Relaxed structures from a DFT study of a regular Si-Si bond near the interface of SiO2 on Si0.5Ge0.5(001) strained to Si

They can include metastable forms and reference structures, such as a clean host or a free molecule. Learned potentials proposed many of the starting structures, and made any amorphous part.

A reaction's end (Ge44H8O69Si89), relaxed in r2SCAN:
210
Lattice="10.8886 0 0 0 10.8886 0 0.5626 0.159 30.5215" pbc="T T T"
O 2.874 8.16 0.131
O 8.387 2.669 0.249
Si 4.401 4.149 0.621
Si 1.701 7.087 0.584
Si 3.947 9.32 0.621
Si 1.326 1.237 0.699
Si 9.148 9.099 0.747
Si 7.291 1.541 0.754
Si 9.452 3.784 0.843
Si 7.51 7.347 0.759
Si 2.809 5.396 1.864
Ge 5.631 8.23 1.939
Ge 5.729 2.802 2.038
Si 8.321 5.496 1.999
Ge 0.15 8.232 1.963
Si 2.824 10.88 1.996
Si 8.288 10.822 2.111
Ge 0.118 2.634 2.168
Ge 4.216 6.765 3.301
Ge 4.23 1.391 3.353
Si 1.545 4.084 3.391
Ge 9.726 6.792 3.428
Si 1.505 9.556 3.424
Si 7.029 4.159 3.469
Si 6.891 9.554 3.48
Ge 9.631 1.268 3.551
Si 2.892 8.18 4.738
Si 2.904 2.77 4.784
Ge 0.188 5.399 4.849
Ge 5.569 5.438 4.827
Si 8.32 8.196 4.792
Si 8.335 2.768 4.851
Ge 0.161 10.816 4.919
Ge 5.547 10.903 4.865
Ge 1.563 1.388 6.218
Ge 6.979 1.399 6.244
Si 4.211 4.089 6.232
Ge 1.588 6.821 6.21
Ge 6.989 6.827 6.22
Si 4.173 9.514 6.215
Si 9.679 4.072 6.255
Si 9.632 9.492 6.263
Si 2.893 5.432 7.639
Si 8.318 5.415 7.619
Ge 0.169 8.178 7.632
Ge 5.596 8.219 7.632
Si 2.855 10.86 7.619
Si 8.316 10.873 7.635
Ge 0.181 2.753 7.662
Ge 5.602 2.78 7.653
Ge 4.19 1.369 9.006
Si 1.568 4.094 9.049
Ge 9.667 6.784 9.024
Si 1.533 9.532 9.042
Si 6.98 9.556 9.041
Ge 9.655 1.36 9.062
Si 7.001 4.102 9.058
Ge 4.227 6.815 9.064
Si 2.914 2.768 10.445
Ge 11.061 5.412 10.441
Si 8.32 8.179 10.4
Ge 5.576 10.899 10.415
Si 8.326 2.763 10.471
Ge 5.631 5.425 10.477
Si 2.874 8.218 10.455
Ge 11.051 10.854 10.469
Ge 1.593 1.365 11.845
Si 9.63 9.494 11.816
Si 4.242 9.558 11.834
Ge 6.917 1.406 11.857
Si 4.234 4.099 11.878
Si 9.69 4.096 11.862
Ge 1.581 6.77 11.857
Ge 7.029 6.826 11.88
Ge 11.11 2.777 13.237
Ge 10.997 8.127 13.21
Ge 5.548 8.17 13.234
Si 8.209 10.794 13.157
Si 8.372 5.428 13.291
Si 2.992 5.475 13.297
Si 2.964 10.914 13.273
Ge 5.591 2.818 13.367
Ge 9.485 1.396 14.429
Si 1.551 9.482 14.478
Si 1.639 4.104 14.641
Si 6.907 9.514 14.65
Ge 4.21 1.421 14.826
Si 7.013 4.197 14.752
Ge 9.69 6.785 14.771
Ge 4.071 7.063 14.788
Si 11.048 0.082 15.494
Si 8.358 2.731 16.018
Ge 5.741 5.765 16.037
Ge 0.3 5.406 16.094
Si 8.209 8.161 16.075
Si 3.027 3.001 16.231
Ge 5.647 10.879 16.154
O 1.042 0.991 16.488
Si 2.318 8.624 16.501
H 10.448 10.079 16.694
Si 10.096 3.666 17.263
Si 4.246 4.619 17.339
Si 7.309 1.17 17.415
H 1.286 9.346 17.374
Si 1.821 6.59 17.497
Si 9.221 9.576 17.537
Si 4.035 9.779 17.515
Si 0.787 2.033 17.716
O 2.294 2.65 17.721
Ge 6.891 7.104 17.786
O 3.099 5.659 17.914
O 8.427 10.931 17.933
H 3.448 10.879 18.338
O 5.028 3.974 18.616
H 9.666 4.061 18.614
O 6.779 1.967 18.737
O 9.918 8.86 18.807
O 1.058 7.02 18.881
Si 5.373 8.549 18.929
O 11.203 1.162 19
Si 6.299 3.37 19.394
O 7.544 4.413 19.46
O 9.542 6.337 19.559
Si 10.601 7.562 19.562
Si 7.957 5.975 19.687
O 6.054 9.786 19.804
O 4.755 7.523 20.064
Si 10.918 1.194 20.594
O 5.811 3.086 20.89
O 9.328 1.141 20.972
O 11.002 8.08 21.036
O 0.665 2.568 21.13
O 0.692 10.732 21.22
O 4.657 0.752 21.279
O 7.659 6.311 21.259
Si 5.667 10.381 21.269
O 3.235 2.92 21.534
Si 4.697 2.302 21.75
Si 4.542 7.659 21.67
O 1.574 4.943 21.877
Si 10.928 9.426 21.933
O 7.038 10.903 21.926
O 3.009 7.261 21.995
Si 8.603 0.265 22.144
Si 1.753 3.322 22.051
O 4.928 9.183 22.086
O 9.355 9.721 22.2
O 5.47 6.654 22.523
Si 6.966 6.086 22.709
Si 2.301 6.054 22.807
O 6.959 4.522 23.148
O 5.198 2.483 23.283
O 0.804 9.178 23.327
O 8.771 1.021 23.554
O 1.453 2.818 23.554
O 3.44 5.224 23.604
O 1.306 6.669 23.916
O 7.671 6.935 23.895
Si 6.182 3.469 24.115
H 1.9 3.228 24.302
Si 0.65 8.039 24.465
O 9.992 7.741 24.724
Si 8.106 1.214 25.009
O 7.19 2.548 24.977
Si 3.899 5.115 25.14
O 5.309 4.341 25.164
Si 8.573 7.199 25.212
O 7.226 10.782 25.401
O 2.723 4.217 25.81
O 4.044 6.577 25.802
O 1.328 8.54 25.825
O 9.326 1.443 26.043
O 8.745 5.798 26.022
O 7.957 8.343 26.19
O 5.445 8.835 26.189
H 2.785 10.56 26.295
Si 6.895 9.548 26.411
O 0.775 2.675 26.677
Si 4.555 7.664 26.894
Si 2.134 9.409 26.927
Si 2.051 3.561 27.123
Si 10.17 2.232 27.164
O 9.381 3.611 27.513
Si 8.997 5.191 27.504
O 3.267 8.403 27.546
O 3.159 2.622 27.826
O 5.325 4.164 27.913
O 6.93 10.178 27.909
O 5.43 6.843 27.993
O 1.655 4.768 28.109
O 1.108 9.952 28.058
O 5.416 1.463 28.246
O 10.218 6.04 28.184
O 7.631 5.374 28.343
O 10.365 1.182 28.389
Si 4.604 2.834 28.513
Si 6.043 5.464 28.589
Si 6.185 0.238 28.989
Si 0.607 5.543 29.059
Si 11.036 10.757 29.081
O 9.924 9.738 29.688
O 1.426 6.739 29.775
H 7.772 7.279 29.85
O 5.12 10.221 29.812
O 7.275 0.917 29.964
O 4.448 3.139 30.099
O 10.924 4.488 30.129
H 2.45 2.287 30.207
O 5.758 5.404 30.192
O 0.968 0.319 30.394

A reaction's end (Ge44H8O69Si89), relaxed in r2SCAN:
210
Lattice="10.8886 0 0 0 10.8886 0 0.5626 0.159 30.5215" pbc="T T T"
O 2.862 8.155 0.133
O 8.377 2.664 0.25
Si 4.395 4.143 0.628
Si 1.69 7.081 0.585
Si 3.934 9.317 0.623
Si 1.315 1.236 0.705
Si 9.136 9.099 0.741
Si 7.281 1.539 0.76
Si 9.445 3.779 0.836
Si 7.498 7.345 0.754
Si 2.797 5.391 1.866
Ge 5.619 8.225 1.938
Ge 5.718 2.796 2.045
Si 8.309 5.492 1.991
Ge 0.136 8.227 1.96
Si 2.809 10.874 1.999
Si 8.277 10.816 2.113
Ge 0.104 2.631 2.173
Ge 4.204 6.761 3.302
Ge 4.216 1.384 3.356
Si 1.531 4.08 3.393
Ge 9.71 6.787 3.424
Si 1.488 9.549 3.426
Si 7.019 4.156 3.469
Si 6.877 9.549 3.48
Ge 9.619 1.261 3.554
Si 2.875 8.172 4.739
Si 2.887 2.761 4.786
Ge 0.168 5.393 4.848
Ge 5.554 5.431 4.828
Si 8.304 8.188 4.79
Si 8.32 2.761 4.851
Ge 0.144 10.806 4.926
Ge 5.529 10.894 4.867
Ge 1.548 1.379 6.222
Ge 6.961 1.391 6.243
Si 4.193 4.08 6.233
Ge 1.566 6.813 6.209
Ge 6.972 6.821 6.22
Si 4.154 9.507 6.216
Si 9.662 4.063 6.255
Si 9.611 9.481 6.268
Si 2.866 5.419 7.636
Si 8.3 5.405 7.617
Ge 0.149 8.167 7.638
Ge 5.576 8.21 7.632
Si 2.838 10.85 7.625
Si 8.288 10.861 7.638
Ge 0.159 2.74 7.665
Ge 5.584 2.77 7.653
Ge 4.18 1.355 9.011
Ge 9.649 6.765 9.028
Si 1.509 9.525 9.045
Si 6.95 9.546 9.05
Ge 9.633 1.341 9.06
Si 1.546 4.082 9.052
Si 6.983 4.093 9.056
Ge 4.199 6.805 9.054
Si 2.887 2.744 10.442
Si 8.303 8.169 10.393
Ge 5.553 10.89 10.443
Si 8.304 2.748 10.464
Ge 5.597 5.416 10.464
Ge 11.034 5.386 10.453
Si 2.852 8.205 10.451
Ge 11.022 10.837 10.476
Ge 1.56 1.357 11.847
Si 9.599 9.476 11.825
Ge 6.912 1.401 11.872
Si 4.221 4.069 11.864
Si 9.664 4.059 11.871
Ge 1.537 6.782 11.853
Ge 7 6.814 11.856
Si 4.174 9.569 11.851
Ge 10.958 8.115 13.23
Ge 5.591 8.246 13.199
Si 8.219 10.806 13.173
Ge 11.071 2.729 13.257
Si 2.912 5.411 13.253
Si 8.324 5.397 13.261
Si 2.868 10.889 13.31
Ge 5.559 2.791 13.374
Ge 9.599 1.259 14.496
Ge 4.281 6.843 14.62
Si 1.472 9.459 14.557
Si 1.6 4.066 14.651
Si 7.017 4.143 14.743
Ge 9.612 6.743 14.739
Si 6.916 9.542 14.677
Ge 4.17 1.391 14.822
Si 10.927 10.743 15.856
Si 8.375 2.66 15.969
Si 2.824 8.156 15.966
Ge 11.134 5.369 16.085
Ge 5.821 5.708 16.125
Si 8.267 8.237 16.084
Si 3.027 2.99 16.222
Ge 5.617 10.889 16.181
O 1.077 0.909 16.561
H 10.761 7.864 16.614
H 0.402 8.395 16.678
Si 10.08 3.607 17.253
Si 7.315 1.169 17.428
Si 4.241 4.593 17.364
Si 1.842 6.568 17.416
Si 3.983 9.596 17.361
Si 9.442 9.761 17.398
Si 0.808 2.005 17.725
O 2.303 2.655 17.716
Ge 6.948 7.185 17.78
O 3.078 5.619 17.929
O 8.403 10.93 17.931
H 3.053 10.543 18.041
O 5.028 3.968 18.645
H 9.649 4.012 18.602
O 6.821 2.012 18.736
O 9.994 8.983 18.748
O 1.131 7.19 18.752
Si 5.344 8.556 18.897
O 11.234 1.185 19.043
Si 6.338 3.408 19.398
O 7.56 4.484 19.431
O 9.608 6.423 19.477
Si 10.655 7.676 19.471
Si 8.026 6.037 19.661
O 5.945 9.851 19.735
O 4.767 7.528 20.049
Si 10.947 1.23 20.63
O 5.873 3.114 20.901
O 9.357 1.175 20.993
O 11.067 8.133 20.967
O 0.695 2.607 21.156
O 7.758 6.34 21.249
Si 5.657 10.411 21.234
O 4.668 0.795 21.299
O 0.728 10.777 21.264
O 3.28 2.98 21.517
Si 4.577 7.673 21.657
Si 4.736 2.35 21.751
O 7.061 10.893 21.846
O 1.605 4.975 21.897
Si 10.958 9.442 21.911
O 3.05 7.28 22.012
Si 8.615 0.259 22.12
Si 1.799 3.355 22.059
O 4.952 9.202 22.063
O 9.378 9.72 22.163
O 5.532 6.672 22.482
Si 7.031 6.115 22.687
Si 2.34 6.077 22.826
O 7.013 4.555 23.145
O 5.226 2.533 23.286
O 0.809 9.169 23.313
O 8.75 0.987 23.548
O 1.528 2.831 23.561
O 3.484 5.245 23.617
O 1.347 6.685 23.94
O 7.717 6.971 23.88
Si 6.225 3.509 24.113
H 1.983 3.237 24.307
Si 0.679 8.055 24.473
O 10.031 7.744 24.769
Si 8.107 1.215 25.005
O 7.224 2.572 24.969
O 5.361 4.382 25.17
Si 3.933 5.124 25.154
Si 8.593 7.218 25.217
O 7.207 10.805 25.418
O 2.767 4.202 25.814
O 4.043 6.581 25.831
O 1.373 8.589 25.812
O 9.34 1.435 26.028
O 8.73 5.812 26.026
O 7.968 8.367 26.184
O 5.45 8.835 26.198
Si 6.894 9.559 26.417
H 2.82 10.598 26.351
O 0.782 2.679 26.661
Si 4.56 7.67 26.914
Si 2.156 9.433 26.946
Si 10.178 2.233 27.148
Si 2.057 3.561 27.115
O 9.384 3.611 27.493
Si 8.989 5.189 27.499
O 3.277 8.415 27.568
O 3.145 2.617 27.843
O 5.307 4.167 27.92
O 6.926 10.177 27.921
O 5.438 6.848 28.011
O 1.646 4.775 28.088
O 1.109 9.953 28.069
O 5.409 1.463 28.249
O 10.207 6.037 28.188
O 7.626 5.353 28.346
O 10.37 1.188 28.38
Si 4.595 2.831 28.521
Si 6.039 5.459 28.597
Si 6.174 0.237 28.994
Si 0.6 5.535 29.053
Si 11.03 10.763 29.08
O 9.914 9.746 29.684
O 1.418 6.728 29.777
H 7.757 7.278 29.845
O 5.106 10.221 29.815
O 7.261 0.914 29.973
O 4.444 3.131 30.108
O 10.922 4.472 30.119
H 2.444 2.289 30.219
O 5.757 5.395 30.201
O 0.953 0.325 30.4

A reaction's end (Ge44H8O69Si89), relaxed in r2SCAN:
210
Lattice="10.8886 0 0 0 10.8886 0 0.5626 0.159 30.5215" pbc="T T T"
O 2.879 8.18 0.123
O 8.394 2.688 0.243
Si 4.416 4.15 0.623
Si 1.706 7.104 0.57
Si 3.952 9.339 0.613
Si 1.333 1.264 0.692
Si 9.16 9.113 0.741
Si 7.304 1.556 0.752
Si 9.455 3.808 0.835
Si 7.516 7.368 0.751
Si 2.816 5.412 1.848
Ge 5.638 8.255 1.93
Si 2.833 0.017 1.983
Ge 5.745 2.815 2.041
Si 8.325 5.519 1.991
Ge 0.161 8.248 1.955
Si 8.304 10.84 2.103
Ge 0.127 2.664 2.158
Ge 4.238 1.411 3.347
Ge 4.221 6.789 3.284
Si 1.552 4.112 3.381
Ge 9.731 6.816 3.419
Si 1.514 9.582 3.408
Ge 9.641 1.297 3.537
Si 7.037 4.185 3.462
Si 6.9 9.579 3.47
Si 2.9 8.207 4.722
Si 2.911 2.797 4.771
Si 8.347 2.796 4.839
Ge 0.195 5.427 4.84
Ge 5.575 5.467 4.81
Si 8.331 8.224 4.781
Ge 5.557 0.039 4.857
Ge 0.174 10.848 4.898
Ge 1.571 1.415 6.203
Ge 6.989 1.429 6.23
Si 4.216 4.122 6.215
Si 9.686 4.1 6.244
Ge 1.592 6.856 6.196
Ge 6.994 6.855 6.201
Si 4.18 9.54 6.202
Si 9.645 9.533 6.241
Ge 0.187 2.778 7.645
Ge 5.614 2.819 7.631
Si 8.323 5.448 7.601
Si 2.898 5.465 7.62
Ge 0.183 8.23 7.612
Ge 5.605 8.247 7.616
Si 2.865 10.892 7.605
Si 8.329 10.908 7.619
Ge 4.207 1.406 8.98
Si 1.57 4.129 9.023
Si 7.007 4.137 9.044
Ge 4.233 6.845 9.046
Ge 9.666 6.842 8.984
Si 1.549 9.57 9.037
Si 6.993 9.586 9.018
Ge 9.664 1.393 9.052
Si 2.921 2.801 10.412
Ge 11.058 5.472 10.381
Si 8.322 8.213 10.387
Si 2.9 8.254 10.446
Ge 5.602 10.941 10.385
Si 8.333 2.805 10.457
Ge 5.632 5.461 10.465
Ge 11.056 10.884 10.461
Ge 1.604 1.413 11.814
Ge 6.934 1.434 11.845
Si 9.676 4.199 11.807
Ge 1.566 6.817 11.819
Si 9.629 9.522 11.805
Si 4.268 9.617 11.811
Si 4.245 4.115 11.859
Ge 7.026 6.859 11.875
Ge 11.128 2.901 13.12
Si 2.943 5.472 13.248
Ge 10.996 8.153 13.195
Ge 5.641 8.301 13.233
Si 8.25 10.854 13.154
Si 2.979 10.953 13.236
Si 8.359 5.474 13.305
Ge 5.593 2.831 13.352
Ge 9.607 1.502 14.291
Si 1.592 9.507 14.421
Si 1.616 4.127 14.63
Ge 4.264 6.922 14.647
Si 7.01 9.564 14.717
Ge 4.228 1.424 14.818
Si 7.014 4.182 14.754
Ge 9.674 6.835 14.783
Si 10.96 10.887 15.39
H 9.857 9.956 15.767
Si 8.372 2.662 15.951
Si 2.765 8.226 15.999
Ge 11.122 5.383 16.082
Ge 5.761 5.709 16.14
Si 2.996 2.986 16.196
Si 8.32 8.239 16.202
Ge 5.65 10.876 16.18
O 0.816 0.729 16.63
Si 10.065 3.6 17.231
Si 7.354 1.122 17.426
Si 4.145 4.624 17.381
Si 1.733 6.63 17.42
Si 4.019 9.597 17.386
O 2.239 2.506 17.613
Si 0.718 1.926 17.706
H 10.81 9.87 17.676
Ge 6.965 7.093 17.807
Si 9.382 9.561 17.796
O 2.977 5.67 17.94
O 8.473 10.929 17.979
H 3.149 10.574 18.103
O 4.941 3.961 18.644
H 9.604 3.982 18.574
O 6.753 1.979 18.681
O 0.907 7.29 18.678
Si 5.36 8.484 18.913
O 11.235 1.234 19.113
O 9.454 8.671 19.189
Si 6.24 3.344 19.384
O 7.482 4.383 19.473
O 9.626 6.119 19.631
Si 10.5 7.494 19.639
Si 7.999 5.91 19.704
O 5.954 9.765 19.779
O 4.723 7.461 20.041
Si 10.911 1.129 20.681
O 5.768 3.019 20.876
O 9.311 1.021 20.988
O 11.057 7.949 21.092
O 0.686 10.627 21.22
O 4.652 0.691 21.345
O 7.689 6.301 21.262
Si 5.638 10.306 21.28
O 0.608 2.459 21.354
O 3.206 2.84 21.584
Si 4.52 7.58 21.649
Si 4.684 2.249 21.781
O 7.038 10.756 21.928
O 1.551 4.855 21.965
O 2.993 7.168 21.983
Si 10.948 9.322 21.958
O 4.894 9.102 22.079
Si 8.597 0.139 22.158
Si 1.749 3.239 22.174
O 9.376 9.611 22.247
O 5.468 6.583 22.486
Si 6.976 6.058 22.698
Si 2.304 5.986 22.846
O 6.989 4.491 23.128
O 5.218 2.463 23.298
O 0.838 9.112 23.354
O 8.762 0.935 23.549
O 3.472 5.179 23.625
O 1.543 2.768 23.701
O 7.641 6.92 23.899
O 1.347 6.617 23.979
Si 6.216 3.449 24.111
H 2.01 3.219 24.413
Si 0.658 7.982 24.496
O 9.993 7.674 24.701
Si 8.133 1.188 25.007
O 7.234 2.532 24.963
O 5.362 4.33 25.17
Si 3.948 5.097 25.156
Si 8.564 7.174 25.203
O 7.24 10.779 25.433
O 2.779 4.208 25.849
O 4.088 6.568 25.8
O 1.285 8.494 25.878
O 9.372 1.434 26.017
O 8.719 5.772 26.018
O 7.979 8.331 26.185
O 5.465 8.834 26.204
H 2.778 10.511 26.249
Si 6.918 9.536 26.427
O 0.8 2.688 26.698
Si 4.578 7.656 26.898
Si 2.136 9.382 26.93
Si 10.192 2.227 27.153
Si 2.08 3.559 27.15
O 9.384 3.596 27.504
Si 9.004 5.176 27.496
O 3.28 8.384 27.542
O 3.178 2.607 27.853
O 5.34 4.164 27.919
O 6.96 10.159 27.93
O 5.454 6.841 28.001
O 1.691 4.772 28.132
O 10.239 6.03 28.146
O 1.149 9.962 28.078
O 5.451 1.465 28.233
O 10.376 1.176 28.378
O 7.654 5.364 28.362
Si 4.632 2.827 28.52
Si 6.064 5.461 28.596
Si 6.208 0.238 28.987
Si 0.619 5.556 29.047
Si 11.055 10.764 29.081
O 9.944 9.741 29.682
O 1.423 6.765 29.763
H 7.78 7.299 29.841
O 5.126 10.236 29.804
O 7.289 0.922 29.968
O 4.483 3.125 30.108
O 10.921 4.514 30.12
H 2.453 2.313 30.196
O 5.774 5.405 30.197
O 0.968 0.342 30.401

A reaction's end (Ge44H8O69Si89), relaxed in r2SCAN:
210
Lattice="10.8886 0 0 0 10.8886 0 0.5626 0.159 30.5215" pbc="T T T"
O 2.865 8.152 0.134
O 8.38 2.661 0.251
Si 4.396 4.139 0.63
Si 1.693 7.077 0.586
Si 3.937 9.313 0.624
Si 1.317 1.232 0.706
Si 9.139 9.095 0.744
Si 7.283 1.536 0.76
Si 9.448 3.775 0.839
Si 7.501 7.342 0.757
Si 2.799 5.388 1.868
Ge 5.621 8.222 1.94
Ge 5.721 2.793 2.046
Si 8.313 5.489 1.993
Ge 0.14 8.225 1.961
Si 2.812 10.871 2
Si 8.28 10.814 2.114
Ge 0.107 2.627 2.175
Ge 4.206 6.758 3.304
Ge 4.219 1.382 3.357
Si 1.534 4.077 3.395
Ge 9.713 6.785 3.426
Si 1.491 9.547 3.428
Si 7.022 4.154 3.47
Si 6.88 9.547 3.481
Ge 9.621 1.258 3.557
Si 2.878 8.17 4.74
Si 2.89 2.76 4.787
Ge 0.173 5.392 4.85
Ge 5.558 5.429 4.829
Si 8.308 8.187 4.792
Si 8.323 2.759 4.853
Ge 0.147 10.804 4.927
Ge 5.534 10.893 4.868
Ge 1.551 1.378 6.223
Ge 6.965 1.39 6.245
Si 4.196 4.08 6.235
Ge 1.571 6.813 6.212
Ge 6.976 6.82 6.221
Si 4.157 9.506 6.215
Si 9.666 4.062 6.256
Si 9.613 9.48 6.271
Si 2.872 5.42 7.64
Si 8.303 5.405 7.617
Ge 0.152 8.166 7.64
Ge 5.58 8.211 7.631
Si 2.843 10.85 7.624
Si 8.292 10.863 7.642
Ge 0.163 2.74 7.664
Ge 5.588 2.77 7.655
Ge 4.184 1.355 9.013
Ge 9.652 6.763 9.029
Si 1.515 9.526 9.044
Ge 9.638 1.346 9.063
Si 1.55 4.08 9.053
Si 6.988 4.093 9.057
Ge 4.208 6.806 9.057
Si 6.952 9.547 9.051
Si 2.892 2.744 10.444
Si 2.858 8.207 10.449
Si 8.304 8.169 10.392
Ge 5.556 10.891 10.447
Si 8.309 2.754 10.47
Ge 5.608 5.417 10.47
Ge 11.037 5.382 10.454
Ge 11.031 10.843 10.473
Ge 1.544 6.78 11.845
Si 9.605 9.48 11.811
Ge 1.566 1.359 11.853
Ge 6.917 1.404 11.873
Si 4.226 4.071 11.865
Si 9.666 4.066 11.883
Ge 7.011 6.815 11.866
Si 4.173 9.571 11.855
Ge 10.965 8.119 13.21
Ge 5.589 8.244 13.197
Si 8.23 10.806 13.164
Ge 11.075 2.73 13.264
Si 2.914 5.412 13.253
Si 8.345 5.417 13.285
Si 2.87 10.89 13.321
Ge 5.565 2.796 13.373
Ge 9.609 1.248 14.499
Ge 4.272 6.848 14.623
Si 1.464 9.446 14.556
Si 1.598 4.076 14.656
Si 7.023 4.151 14.742
Si 6.93 9.537 14.658
Ge 4.179 1.395 14.824
Ge 9.649 6.779 14.758
Si 10.938 10.723 15.86
Si 8.381 2.661 15.961
Si 2.811 8.169 15.965
Ge 11.135 5.388 16.094
Ge 5.819 5.711 16.124
Si 8.27 8.234 16.077
Si 3.026 2.993 16.224
Ge 5.64 10.884 16.158
O 1.077 0.891 16.575
Si 10.082 3.612 17.245
Si 4.004 9.607 17.338
Si 7.323 1.168 17.415
Si 4.235 4.602 17.362
Si 1.835 6.586 17.398
Si 9.441 9.753 17.363
Si 0.804 2.004 17.722
O 2.299 2.653 17.714
Ge 6.951 7.186 17.777
O 3.072 5.638 17.913
O 8.418 10.93 17.913
H 3.098 10.605 17.965
O 5.016 3.975 18.646
H 9.645 4.004 18.597
O 6.81 2.009 18.718
O 1.121 7.211 18.724
O 10.001 8.96 18.689
Si 5.349 8.564 18.897
O 11.22 1.203 19.049
Si 6.327 3.4 19.39
O 7.55 4.474 19.43
Si 10.641 7.672 19.447
O 9.606 6.412 19.469
Si 8.022 6.027 19.657
O 5.935 9.864 19.738
O 4.801 7.521 20.053
H 2.635 9.08 20.105
H 2.7 9.787 20.318
Si 10.913 1.262 20.633
O 5.857 3.09 20.89
O 11.039 8.154 20.94
O 9.321 1.21 20.988
O 0.667 2.637 21.156
O 7.763 6.327 21.246
Si 5.642 10.418 21.239
O 4.627 0.784 21.306
O 0.676 10.813 21.286
O 3.261 2.982 21.514
Si 4.714 2.344 21.747
Si 4.598 7.668 21.66
O 7.031 10.941 21.849
O 1.601 4.99 21.895
Si 10.916 9.455 21.895
O 3.07 7.275 22.008
Si 8.591 0.279 22.111
Si 1.783 3.369 22.058
O 4.98 9.192 22.077
O 9.331 9.727 22.124
O 5.543 6.661 22.491
Si 7.042 6.101 22.686
Si 2.347 6.083 22.826
O 7.015 4.54 23.139
O 5.211 2.532 23.28
O 0.764 9.173 23.294
O 8.756 0.978 23.551
O 1.51 2.846 23.559
O 3.48 5.241 23.618
O 1.357 6.704 23.934
O 7.739 6.954 23.875
Si 6.219 3.499 24.107
H 1.975 3.241 24.304
Si 0.676 8.068 24.466
O 10.04 7.737 24.797
Si 8.106 1.207 25.005
O 7.213 2.556 24.961
O 5.361 4.375 25.166
Si 3.933 5.117 25.154
Si 8.598 7.207 25.223
O 7.209 10.794 25.417
O 2.768 4.194 25.814
O 4.044 6.573 25.832
O 1.391 8.629 25.783
O 9.335 1.434 26.031
O 8.731 5.8 26.031
O 7.959 8.352 26.183
O 5.444 8.832 26.202
Si 6.891 9.55 26.418
H 2.844 10.612 26.383
O 0.78 2.674 26.664
Si 4.556 7.664 26.915
Si 2.163 9.442 26.946
Si 2.056 3.556 27.117
Si 10.176 2.228 27.151
O 9.383 3.605 27.502
Si 8.989 5.183 27.506
O 3.269 8.404 27.566
O 3.145 2.613 27.846
O 5.306 4.163 27.921
O 6.928 10.172 27.921
O 5.435 6.844 28.013
O 1.646 4.772 28.087
O 1.104 9.946 28.065
O 5.41 1.459 28.249
O 10.206 6.032 28.195
O 10.369 1.182 28.381
O 7.624 5.35 28.351
Si 4.595 2.827 28.523
Si 6.038 5.456 28.599
Si 6.176 0.233 28.995
Si 0.602 5.531 29.056
Si 11.031 10.758 29.08
O 9.916 9.741 29.687
O 1.421 6.724 29.778
H 7.761 7.274 29.848
O 5.108 10.217 29.816
O 7.264 0.912 29.972
O 4.447 3.127 30.11
O 10.928 4.466 30.123
H 2.446 2.288 30.222
O 5.755 5.392 30.202
O 0.959 0.32 30.396
